Relaxed structures from a DFT study of these cases:
- Hf on In's site near the interface of amorphous Al2O3 on amorphous In3GaZn2O8
- Hf on In's site with added H near the interface of amorphous Al2O3 on amorphous In3GaZn2O8

They can include metastable forms and reference structures, such as a clean host or a free molecule. Learned potentials proposed many of the starting structures, and made any amorphous part.

A periodic cell (Al52Ga10HHfIn29O158Zn20), relaxed in r2SCAN:
271
Lattice="11 0 0 0 11 0 0 0 26.1985" pbc="T T T"
O 7.537 9.47 0.25
O 0.338 10.072 0.208
In 8.249 3.514 0.383
In 2.551 3.748 0.639
O 5.55 7.156 0.632
Zn 6.927 0.232 0.813
Zn 3.592 0.342 0.774
O 9.221 5.182 1.012
Ga 5.732 5.264 1.051
In 3.473 7.454 1.105
In 9.397 9.117 1.082
O 5.969 3.19 1.154
O 1.323 7.735 1.163
O 3.853 5.217 1.422
In 0.085 6.036 1.41
Zn 0.048 2.421 1.619
O 9.18 2.24 1.707
O 3.276 9.677 1.739
O 3.293 2.04 1.913
Zn 1.34 9.721 1.957
O 1.04 3.976 2.269
O 5.849 0.109 2.438
O 9.447 7.494 2.406
O 0.864 0.794 2.564
O 8.855 10.526 2.572
Zn 8.455 5.73 2.716
In 5.33 2.122 2.797
O 6.522 5.63 2.765
O 3.947 7.267 3.17
Zn 4.131 5.189 3.422
Ga 10.326 0.1 3.512
Ga 2.338 1.548 3.47
Zn 8.87 2.741 3.526
O 0.578 6.514 3.61
O 0.245 9.445 3.63
In 4.292 9.466 3.566
O 7.164 1.978 3.935
O 9.443 4.514 4.016
Ga 10.202 7.736 4.112
In 7.271 10.709 4.147
O 4.709 3.524 4.214
O 6.156 8.933 4.226
O 3.552 0.382 4.273
In 0.653 4.44 4.312
Zn 2.318 7.127 4.286
O 10.05 1.52 4.6
In 6.417 6.894 4.577
O 2.663 5.296 4.83
O 1.777 2.584 4.889
O 8.547 7.138 5.007
O 2.947 8.728 5.215
Zn 1.183 9.503 5.373
In 6.321 2.883 5.629
O 8.861 10.182 5.561
O 6.857 5.002 5.684
O 10.858 8.102 5.892
Zn 4.309 0.519 6.043
O 6.346 0.51 5.976
In 8.967 4.999 6.063
In 3.151 3.89 6.191
O 0.118 4.852 6.304
O 5.151 6.927 6.275
In 9.178 1.06 6.47
Zn 1.184 1.602 6.526
O 4.526 2.386 6.631
O 8.138 2.96 6.75
In 8.898 8.42 6.825
O 1.186 10.668 6.863
Zn 0.398 6.574 7.063
In 3.884 8.267 7.112
Zn 5.869 5.476 7.317
O 10.623 2.007 7.519
O 4.305 10.309 7.598
O 2.131 2.85 7.742
O 9.371 6.438 7.653
O 1.789 7.77 7.866
O 7.162 8.757 7.918
In 6.438 10.787 7.986
O 4.182 4.726 8.095
Ga 0.942 9.485 8.221
O 8.372 0.554 8.375
In 3.996 2.561 8.721
O 10.187 9.161 8.793
O 5.956 1.729 8.926
In 7.805 2.771 8.856
O 6.849 4.826 8.917
In 0.393 3.03 9.113
O 4.353 8.042 9.237
Zn 8.671 5.593 9.255
O 9.46 3.85 9.718
Zn 2.3 7.51 9.807
In 6.598 8.169 9.824
O 1.826 9.665 9.843
In 3.966 10.12 9.843
O 3.285 1.078 10.008
In 4.879 5.197 10.046
In 9.298 0.068 10.159
O 6.089 10.194 10.165
Ga 10.178 8.05 10.341
O 10.881 1.34 10.37
O 1.862 3.756 10.396
O 8.525 7.202 10.398
O 0.56 6.902 10.607
Zn 1.526 0.459 10.677
O 4.647 3.265 10.755
Zn 5.97 1.633 10.927
O 7.971 1.653 10.867
O 3.251 6.356 11.1
O 6.016 6.58 11.086
O 9.87 9.515 11.512
Ga 3.013 2.798 11.618
In 1.415 5.308 11.848
In 9.227 2.917 11.894
O 3.713 9.486 12.003
Zn 7.847 6.372 12.126
O 2.131 1.312 12.341
Hf 4.486 7.501 12.313
O 10.868 3.944 12.433
O 7.951 4.523 12.596
O 5.328 1.225 12.691
O 6.17 8.559 12.684
Zn 5.534 10.362 12.82
O 2.888 4.122 12.894
O 10.034 1.353 13.283
Ga 9.902 8.981 13.297
H 5.264 6.075 13.358
O 8.663 7.592 13.454
Ga 0.844 1.475 13.61
In 2.418 9.529 13.647
O 0.612 8.403 13.729
Zn 4.208 4.912 13.958
O 0.837 5.707 13.962
O 3.424 7.601 13.971
Ga 5.914 2.015 14.231
Al 10.957 4.226 14.159
O 5.744 3.83 14.331
Al 7.556 4.192 14.295
O 7.746 2.369 14.421
In 7.11 8.452 14.595
O 1.292 10.98 14.596
O 6.339 10.411 14.68
O 0.911 2.891 14.767
O 9.395 9.911 14.83
Al 0.716 7.103 14.939
O 9.43 4.487 15.025
In 9.172 1.058 15.223
O 7.282 5.703 15.365
O 3.038 9.389 15.71
O 5.246 1.539 15.938
O 4.04 5.767 15.864
O 10.179 7.252 15.853
Al 3.619 7.639 15.86
O 5.598 7.68 15.948
Al 8.961 5.952 15.976
O 1.912 6.872 16.177
Al 6.144 0.037 16.301
Al 9.738 8.956 16.323
Al 1.798 10.521 16.287
O 2.952 3.492 16.392
Al 5.75 5.837 16.385
Al 1.24 2.655 16.531
Al 2.419 5.178 16.649
O 8.057 8.457 16.635
O 10.378 2.042 16.712
O 7.827 0.375 16.794
O 2.03 1.128 16.901
Al 4.513 2.863 16.936
O 0.264 9.711 16.946
O 0.59 4.317 17.057
O 5.709 4.178 17.232
Al 9.771 3.571 17.404
O 5.478 9.837 17.406
O 8.869 5.153 17.549
Al 6.513 8.265 17.501
O 8.018 2.877 17.822
O 3.821 7.76 17.855
O 6.591 6.41 17.969
Al 7.238 4.445 18.118
O 2.567 10.252 18.231
Al 7.902 1.222 18.343
O 4.203 2.013 18.446
O 2.52 5.325 18.42
Al 4.066 9.408 18.357
Al 2.532 1.145 18.713
Al 0.808 9.627 18.686
O 1.408 2.582 18.818
Al 2.678 6.97 18.944
Al 1.084 4.391 19.048
O 6.458 0.608 19.176
O 10.165 3.495 19.201
O 1.297 8.007 19.17
O 6.797 8.554 19.257
O 10.121 9.102 19.284
O 9.305 0.893 19.378
Al 10.865 1.862 19.545
O 0.013 5.764 19.458
O 0.758 0.212 19.575
Al 7.183 6.82 19.694
O 7.466 4.753 19.875
Al 10.632 7.448 19.918
Al 5.056 1.562 19.961
Al 9.408 5.046 19.959
O 8.893 6.819 20.043
O 4.505 9.382 20.148
Al 6.357 10.014 20.293
Al 9.453 10.367 20.276
O 3.326 0.905 20.409
O 3.403 6.803 20.543
O 1.818 4.329 20.89
O 5.902 6.416 20.878
O 5.881 2.857 20.965
O 7.944 10.224 21.084
O 0.41 1.915 21.288
Al 6.104 4.66 21.315
Al 4.795 7.791 21.297
O 5.541 0.388 21.395
Al 0.924 0.203 21.471
Al 3.766 10.508 21.487
O 9.799 4.652 21.646
Al 2.914 5.515 21.635
O 0.117 7.446 21.633
O 2.052 9.84 21.56
O 10.383 10.415 21.754
O 6.132 8.807 21.984
Al 1.354 3.114 22.078
O 4.334 4.596 22.208
Al 6.466 1.705 22.294
Al 1.67 8.165 22.395
Al 0.083 5.767 22.532
O 3.594 8.276 22.59
O 8.134 2.277 22.685
Al 7.527 9.577 22.667
O 7.151 4.852 22.829
O 1.861 6.316 22.804
O 2.739 2.419 23.001
Al 8.774 4.059 22.963
O 0.623 4.057 23.33
O 3.952 10.919 23.306
Al 10.419 9.999 23.446
O 0.985 0.424 23.45
Al 4.111 3.415 23.513
O 8.946 8.899 23.488
O 7.009 0.084 23.589
O 5.556 2.397 23.689
O 9.823 5.896 23.804
Al 2.622 0.87 23.886
O 0.714 8.808 23.871
O 4.967 6.426 24.104
Al 6.518 5.755 24.237
Al 4.105 7.897 24.216
Al 8.479 1.458 24.254
Al 9.217 7.379 24.436
Al 5.381 10.792 24.358
O 9.796 0.315 24.582
O 9.306 3.359 24.592
O 5.347 9.088 24.826
O 7.518 7.106 24.851
Al 0.032 3.869 24.955
O 3.978 3.392 25.298
Al 0.5 0.617 25.362
O 2.783 8.042 25.354
O 2.322 0.637 25.566
Al 5.655 2.586 25.595
O 6.563 4.595 25.576
Al 0.99 8.41 25.631
O 7.427 1.779 25.66
O 5.159 0.76 25.835
O 10.231 7.772 25.82
Al 6.513 8.204 25.833
O 0.424 2.344 25.856
O 0.992 4.961 25.968

A periodic cell (Al52Ga10HHfIn29O158Zn20, charge +2), relaxed in r2SCAN:
271
Lattice="11 0 0 0 11 0 0 0 26.1985" pbc="T T T"
O 0.347 10.134 0.212
In 8.297 3.51 0.311
O 7.511 9.46 0.266
In 2.522 3.763 0.606
O 5.567 7.114 0.615
Zn 3.547 0.397 0.773
Zn 6.871 0.205 0.858
O 9.239 5.199 0.989
Ga 5.725 5.229 1.057
In 3.492 7.455 1.088
In 9.376 9.163 1.112
O 5.956 3.185 1.175
O 1.343 7.782 1.203
O 3.842 5.211 1.426
In 0.085 6.086 1.409
Zn 0.019 2.521 1.583
O 9.155 2.286 1.737
O 3.259 9.716 1.715
O 3.282 2.074 1.944
Zn 1.322 9.769 1.957
O 1.024 4.037 2.29
O 9.372 7.541 2.45
O 5.801 0.135 2.5
O 0.831 0.858 2.543
O 8.792 10.583 2.581
Zn 8.437 5.748 2.663
In 5.308 2.165 2.832
O 6.51 5.619 2.786
O 3.96 7.288 3.158
Zn 4.086 5.206 3.409
Ga 10.287 0.2 3.451
Ga 2.3 1.581 3.474
Zn 8.802 2.796 3.535
In 4.296 9.532 3.512
O 0.503 6.558 3.634
O 0.174 9.514 3.631
O 7.124 1.993 4.017
O 9.392 4.563 4.029
Zn 2.264 7.162 4.149
Ga 10.146 7.797 4.139
O 6.126 8.944 4.227
In 7.235 10.724 4.187
O 3.455 0.377 4.322
O 4.669 3.564 4.269
In 0.602 4.475 4.323
O 10.018 1.572 4.606
In 6.394 6.912 4.555
O 2.624 5.367 4.84
O 1.741 2.619 4.899
O 8.514 7.193 5.083
O 2.879 8.746 5.116
Zn 1.138 9.588 5.328
O 8.787 10.23 5.629
In 6.272 2.903 5.693
O 6.799 5.036 5.726
O 10.845 8.181 5.944
O 6.21 0.459 6.005
Zn 4.22 0.486 6.097
In 3.153 3.911 6.133
In 8.914 5.08 6.058
O 0.05 4.868 6.331
O 5.285 7.088 6.393
In 9.166 1.131 6.468
Zn 1.224 1.607 6.532
O 4.455 2.361 6.654
O 8.132 3.018 6.785
In 3.764 8.254 6.935
In 8.85 8.478 6.87
O 1.438 10.656 6.872
Zn 0.355 6.61 7.038
Zn 5.882 5.548 7.376
O 10.7 1.736 7.648
O 2.084 2.959 7.716
O 9.356 6.514 7.702
O 4.298 10.12 7.756
O 1.854 7.78 7.919
In 6.408 10.826 8.01
O 4.184 4.801 8.078
O 7.323 8.921 8.218
Ga 0.989 9.53 8.218
O 8.316 0.652 8.357
In 3.95 2.68 8.727
O 10.238 9.233 8.837
O 5.905 1.787 8.894
In 7.758 2.818 8.891
O 6.827 4.908 9.029
In 0.382 3.067 9.071
Zn 8.679 5.616 9.264
O 9.469 3.867 9.682
Zn 2.038 7.495 9.879
O 1.849 9.643 9.885
In 3.924 10.204 9.916
O 3.193 1.147 9.966
O 4.969 7.547 10.004
In 9.333 0.105 10.05
In 4.901 5.327 10.057
In 6.813 8.45 10.186
O 5.98 10.401 10.294
O 1.832 3.761 10.4
Ga 10.088 8.078 10.358
O 10.834 1.421 10.472
O 8.45 7.151 10.533
O 0.357 6.829 10.606
Zn 1.476 0.515 10.695
O 4.625 3.334 10.717
Zn 5.958 1.643 10.896
O 7.965 1.651 10.852
O 3.022 6.44 11.135
O 9.766 9.537 11.511
Ga 3.012 2.8 11.583
In 9.326 2.814 11.857
In 1.366 5.274 11.878
O 3.741 9.491 12.006
O 5.77 5.833 12.079
Hf 4.443 7.483 12.199
Zn 8.061 6.243 12.268
O 2.148 1.308 12.355
O 10.894 3.896 12.481
O 6.266 8.49 12.452
O 8.076 4.409 12.635
H 5.728 5.011 12.628
O 5.324 1.226 12.668
Zn 5.597 10.346 12.727
O 2.921 4.125 12.866
O 10.05 1.336 13.346
Ga 9.943 9.017 13.304
O 8.726 7.593 13.49
Ga 0.872 1.448 13.644
O 0.652 8.374 13.69
In 2.463 9.504 13.653
O 3.605 7.533 13.948
O 0.839 5.672 13.99
O 5.721 3.914 14.124
Ga 5.898 2.063 14.171
Al 10.964 4.187 14.204
Al 7.619 4.153 14.326
Zn 3.837 4.414 14.433
O 7.702 2.36 14.516
In 7.123 8.411 14.554
O 6.311 10.325 14.609
O 1.32 10.939 14.599
O 0.952 2.867 14.797
O 9.42 9.905 14.842
Al 0.719 7.09 14.936
O 9.444 4.457 15.07
In 9.174 1.048 15.259
O 7.3 5.686 15.333
O 3.065 9.347 15.675
O 5.237 1.533 15.87
O 4.061 5.749 15.901
O 10.204 7.234 15.864
Al 3.663 7.611 15.855
O 5.633 7.651 15.92
Al 8.972 5.949 15.998
O 1.943 6.867 16.146
Al 6.129 0.007 16.226
O 3.027 3.514 16.288
Al 9.758 8.937 16.332
Al 1.837 10.491 16.297
Al 5.783 5.82 16.387
Al 1.231 2.621 16.572
O 8.075 8.417 16.61
O 10.395 2.035 16.74
Al 2.369 5.182 16.695
O 7.797 0.352 16.771
O 2.081 1.116 16.88
O 0.287 9.692 16.943
Al 4.545 2.816 16.95
O 0.639 4.32 17.039
O 5.756 4.131 17.177
Al 9.766 3.555 17.433
O 5.487 9.82 17.363
Al 6.535 8.255 17.487
O 8.87 5.131 17.554
O 8.033 2.839 17.841
O 3.85 7.741 17.843
O 6.601 6.383 17.961
Al 7.254 4.41 18.132
O 2.589 10.216 18.192
Al 7.892 1.175 18.343
O 4.207 1.989 18.442
O 2.534 5.309 18.442
Al 4.099 9.389 18.359
Al 2.529 1.1 18.719
Al 0.824 9.599 18.686
O 1.417 2.569 18.761
Al 2.713 6.961 18.955
Al 1.104 4.373 19.101
O 6.456 0.566 19.19
O 10.181 3.482 19.222
O 1.316 7.978 19.165
O 6.812 8.54 19.24
O 10.142 9.084 19.289
O 9.315 0.851 19.36
O 0.802 0.207 19.545
Al 10.871 1.833 19.525
O 0.021 5.736 19.497
Al 7.195 6.806 19.691
O 7.48 4.723 19.881
Al 10.649 7.43 19.935
Al 5.052 1.517 19.962
Al 9.412 5.034 20.014
O 8.902 6.806 20.049
O 4.519 9.356 20.146
Al 6.366 9.976 20.318
Al 9.452 10.336 20.285
O 3.341 0.857 20.398
O 3.434 6.78 20.543
O 5.874 2.831 20.944
O 1.848 4.296 20.877
O 5.917 6.392 20.868
O 7.953 10.197 21.107
O 0.428 1.907 21.261
Al 6.09 4.641 21.311
Al 4.811 7.76 21.307
O 5.539 0.352 21.419
Al 0.933 0.196 21.469
Al 3.766 10.459 21.513
Al 2.936 5.491 21.628
O 0.13 7.432 21.648
O 2.046 9.824 21.556
O 9.756 4.671 21.727
O 10.396 10.405 21.75
O 6.157 8.768 21.97
Al 1.374 3.091 22.081
O 4.348 4.567 22.201
Al 6.417 1.695 22.273
Al 1.682 8.158 22.409
Al 0.133 5.767 22.567
O 3.617 8.3 22.583
O 8.109 2.152 22.694
Al 7.552 9.506 22.68
O 7.142 4.784 22.819
O 1.915 6.323 22.788
Al 8.701 3.881 22.909
O 2.764 2.391 22.974
O 0.684 4.069 23.31
O 3.938 10.897 23.337
O 0.975 0.427 23.448
Al 4.116 3.396 23.517
O 8.988 8.868 23.498
Al 10.454 9.998 23.452
O 7.014 10.988 23.648
O 5.556 2.361 23.693
Al 2.611 0.872 23.893
O 0.737 8.806 23.889
O 10.117 5.954 23.998
O 5.007 6.42 24.059
Al 8.337 1.235 24.245
Al 6.545 5.718 24.232
Al 4.111 7.869 24.209
Al 5.359 10.752 24.394
Al 9.289 7.377 24.492
O 9.783 0.294 24.583
O 9.273 3.495 24.558
O 7.57 7.064 24.841
O 5.352 9.047 24.834
Al 10.966 4.097 24.904
O 3.984 3.39 25.297
Al 0.46 0.715 25.367
O 2.792 8.032 25.356
O 2.285 0.759 25.579
Al 5.656 2.584 25.612
O 6.553 4.557 25.574
O 7.42 1.754 25.672
Al 1.003 8.45 25.658
O 0.347 2.464 25.825
Al 6.538 8.162 25.821
O 5.15 0.745 25.858
O 10.239 7.834 25.901
O 1.031 5.041 25.982

A periodic cell (Al52Ga10HHfIn29O158Zn20, charge +2), relaxed in r2SCAN:
271
Lattice="11 0 0 0 11 0 0 0 26.1985" pbc="T T T"
O 0.329 10.065 0.214
O 7.535 9.471 0.255
In 8.244 3.512 0.393
In 2.548 3.74 0.645
O 5.545 7.147 0.631
Zn 6.927 0.233 0.814
Zn 3.594 0.331 0.773
O 9.213 5.179 1.015
Ga 5.726 5.259 1.055
In 3.472 7.445 1.108
In 9.399 9.123 1.071
O 5.972 3.19 1.166
O 1.324 7.733 1.172
O 3.848 5.208 1.43
In 0.075 6.04 1.396
Zn 0.046 2.414 1.619
O 9.18 2.226 1.705
O 3.274 9.668 1.742
O 3.296 2.027 1.92
Zn 1.338 9.717 1.954
O 1.04 3.96 2.277
O 5.846 0.101 2.447
O 9.439 7.497 2.395
O 0.857 0.781 2.565
O 8.848 10.524 2.575
Zn 8.441 5.742 2.706
In 5.324 2.116 2.798
O 6.508 5.619 2.781
O 3.963 7.254 3.177
Zn 4.119 5.174 3.418
Ga 10.316 0.102 3.511
Ga 2.332 1.53 3.461
Zn 8.865 2.74 3.512
O 0.568 6.502 3.609
O 0.235 9.441 3.627
In 4.295 9.463 3.558
O 7.162 1.976 3.941
O 9.428 4.513 4.008
Ga 10.205 7.736 4.087
In 7.264 10.7 4.13
O 4.688 3.509 4.239
O 3.539 0.366 4.285
In 0.634 4.429 4.307
Zn 2.313 7.114 4.254
O 6.143 8.932 4.266
O 10.058 1.531 4.605
In 6.383 6.887 4.572
O 2.644 5.288 4.836
O 1.768 2.562 4.886
O 8.537 7.121 4.99
O 2.941 8.705 5.202
Zn 1.186 9.5 5.344
O 8.864 10.191 5.542
In 6.324 2.873 5.629
O 6.833 4.993 5.706
O 10.859 8.097 5.884
Zn 4.309 0.506 6.039
O 6.345 0.512 5.981
In 8.946 5.021 6.034
In 3.158 3.831 6.126
O 0.085 4.811 6.316
O 5.147 6.918 6.306
In 9.151 1.072 6.448
Zn 1.177 1.567 6.502
O 4.536 2.369 6.66
O 8.143 2.972 6.777
In 8.892 8.418 6.757
O 1.296 10.637 6.853
Zn 0.389 6.552 7.021
In 3.844 8.24 7.086
Zn 5.832 5.444 7.324
O 10.648 1.813 7.598
O 9.367 6.458 7.644
O 4.306 10.269 7.604
O 2.115 2.848 7.716
O 7.151 8.745 7.832
O 1.776 7.756 7.861
In 6.432 10.77 7.973
O 4.176 4.719 8.154
Ga 0.947 9.486 8.203
O 8.336 0.559 8.357
In 3.969 2.576 8.725
O 10.189 9.197 8.797
In 7.77 2.755 8.86
O 5.922 1.697 8.962
O 6.833 4.879 8.978
In 0.393 3.011 9.073
Zn 8.707 5.569 9.211
O 4.34 7.985 9.294
O 9.459 3.826 9.69
In 6.54 8.046 9.651
Zn 2.214 7.47 9.771
O 1.844 9.655 9.84
In 3.972 10.143 9.783
O 3.261 1.089 10.042
In 9.316 0.061 10.088
In 4.895 5.18 10.087
O 6.08 10.067 10.156
Ga 10.139 8.055 10.312
O 10.848 1.374 10.448
O 1.857 3.703 10.395
O 8.469 7.204 10.366
O 0.488 6.868 10.59
Zn 1.488 0.447 10.67
O 4.643 3.257 10.773
O 7.954 1.627 10.865
Zn 5.972 1.687 10.958
O 3.162 6.36 11.113
O 5.965 6.597 11.248
O 9.867 9.525 11.49
Ga 3.008 2.725 11.607
In 9.27 2.86 11.84
In 1.384 5.257 11.816
O 3.72 9.529 12.035
Zn 7.945 6.29 12.063
Hf 4.363 7.586 12.162
H 7.006 8.577 12.281
O 2.115 1.24 12.373
O 10.865 3.915 12.434
O 7.972 4.485 12.552
O 5.272 1.315 12.723
O 6.159 8.659 12.742
O 2.891 4.088 12.858
Zn 5.421 10.477 12.96
O 9.998 1.346 13.326
O 8.552 7.72 13.323
Ga 9.908 9.026 13.278
Ga 0.814 1.456 13.627
In 2.37 9.572 13.63
O 0.62 8.389 13.677
O 0.847 5.695 13.934
O 3.671 7.482 13.928
Ga 5.878 2.143 14.24
O 5.698 3.977 14.227
Al 10.959 4.215 14.152
Al 7.563 4.242 14.261
Zn 3.84 4.511 14.379
O 7.696 2.433 14.468
O 1.242 10.964 14.63
In 7.191 8.513 14.735
O 6.295 10.41 14.717
O 0.93 2.889 14.757
O 9.359 9.888 14.839
Al 0.7 7.093 14.905
O 9.422 4.512 14.969
In 9.129 1.091 15.244
O 7.298 5.758 15.327
O 3.043 9.358 15.614
O 10.152 7.261 15.79
O 5.224 1.59 15.924
O 4.055 5.782 15.918
Al 3.66 7.629 15.858
Al 8.977 5.929 15.971
O 5.631 7.693 15.966
O 1.923 6.888 16.113
Al 6.109 0.081 16.33
O 3.002 3.546 16.284
Al 1.835 10.514 16.307
Al 5.782 5.85 16.394
Al 9.765 8.961 16.352
Al 1.226 2.651 16.53
O 10.382 2.061 16.703
Al 2.349 5.206 16.691
O 8.086 8.488 16.713
O 7.803 0.402 16.791
O 2.075 1.149 16.873
O 0.29 9.699 16.944
Al 4.52 2.885 16.974
O 0.619 4.34 17.006
O 5.749 4.177 17.201
Al 9.77 3.56 17.444
O 5.469 9.844 17.41
O 8.874 5.137 17.527
Al 6.518 8.273 17.548
O 3.819 7.765 17.846
O 8.033 2.87 17.856
O 6.608 6.41 17.976
Al 7.252 4.441 18.139
O 2.582 10.241 18.164
Al 7.901 1.215 18.369
O 2.518 5.329 18.438
Al 4.077 9.404 18.389
O 4.198 2.046 18.463
Al 2.528 1.141 18.719
Al 0.823 9.624 18.694
O 1.413 2.597 18.77
Al 2.702 6.973 18.973
Al 1.098 4.391 19.115
O 6.448 0.602 19.172
O 10.192 3.5 19.213
O 1.317 8.007 19.172
O 6.79 8.549 19.286
O 10.138 9.106 19.28
O 9.326 0.876 19.367
O 0.809 0.228 19.545
Al 10.88 1.854 19.545
O 0.015 5.768 19.451
Al 7.192 6.812 19.723
O 7.487 4.761 19.882
Al 10.645 7.451 19.931
Al 5.059 1.562 19.981
Al 9.416 5.054 19.991
O 8.905 6.827 20.05
O 4.499 9.372 20.16
Al 6.35 10.007 20.33
Al 9.448 10.354 20.284
O 3.337 0.885 20.392
O 3.42 6.79 20.561
O 1.826 4.322 20.9
O 5.909 6.406 20.895
O 5.895 2.854 20.971
O 7.945 10.231 21.095
O 0.433 1.916 21.271
Al 6.102 4.652 21.346
Al 4.805 7.777 21.331
O 5.542 0.387 21.399
Al 0.937 0.204 21.483
O 2.053 9.834 21.548
Al 3.767 10.497 21.503
O 0.127 7.442 21.64
O 9.819 4.646 21.659
Al 2.922 5.51 21.661
O 10.395 10.413 21.743
O 6.138 8.813 21.985
Al 1.355 3.108 22.099
O 4.338 4.583 22.218
Al 6.48 1.697 22.314
Al 1.675 8.168 22.409
Al 0.089 5.769 22.556
O 3.594 8.287 22.598
O 8.145 2.284 22.695
Al 7.53 9.581 22.686
O 7.159 4.854 22.841
O 1.866 6.315 22.817
O 2.745 2.414 23.004
Al 8.786 4.075 22.985
O 0.629 4.057 23.344
O 3.955 10.918 23.31
O 0.992 0.43 23.435
Al 10.421 9.999 23.443
Al 4.114 3.406 23.527
O 8.953 8.897 23.49
O 7.005 0.088 23.59
O 5.56 2.394 23.697
O 9.806 5.886 23.804
Al 2.626 0.867 23.893
O 0.719 8.815 23.874
O 4.971 6.434 24.078
Al 6.517 5.757 24.247
Al 4.106 7.9 24.226
Al 8.501 1.48 24.267
Al 9.213 7.375 24.442
Al 5.382 10.794 24.368
O 9.805 0.316 24.579
O 9.316 3.35 24.606
O 5.348 9.09 24.833
O 7.517 7.107 24.86
Al 0.04 3.855 24.97
O 3.975 3.383 25.308
Al 0.502 0.608 25.369
O 2.781 8.034 25.359
O 2.32 0.612 25.567
Al 5.658 2.586 25.603
O 6.553 4.591 25.582
Al 0.992 8.405 25.634
O 7.429 1.779 25.665
O 5.162 0.76 25.846
O 10.239 7.759 25.82
Al 6.512 8.204 25.843
O 0.441 2.335 25.863
O 0.991 4.957 25.975
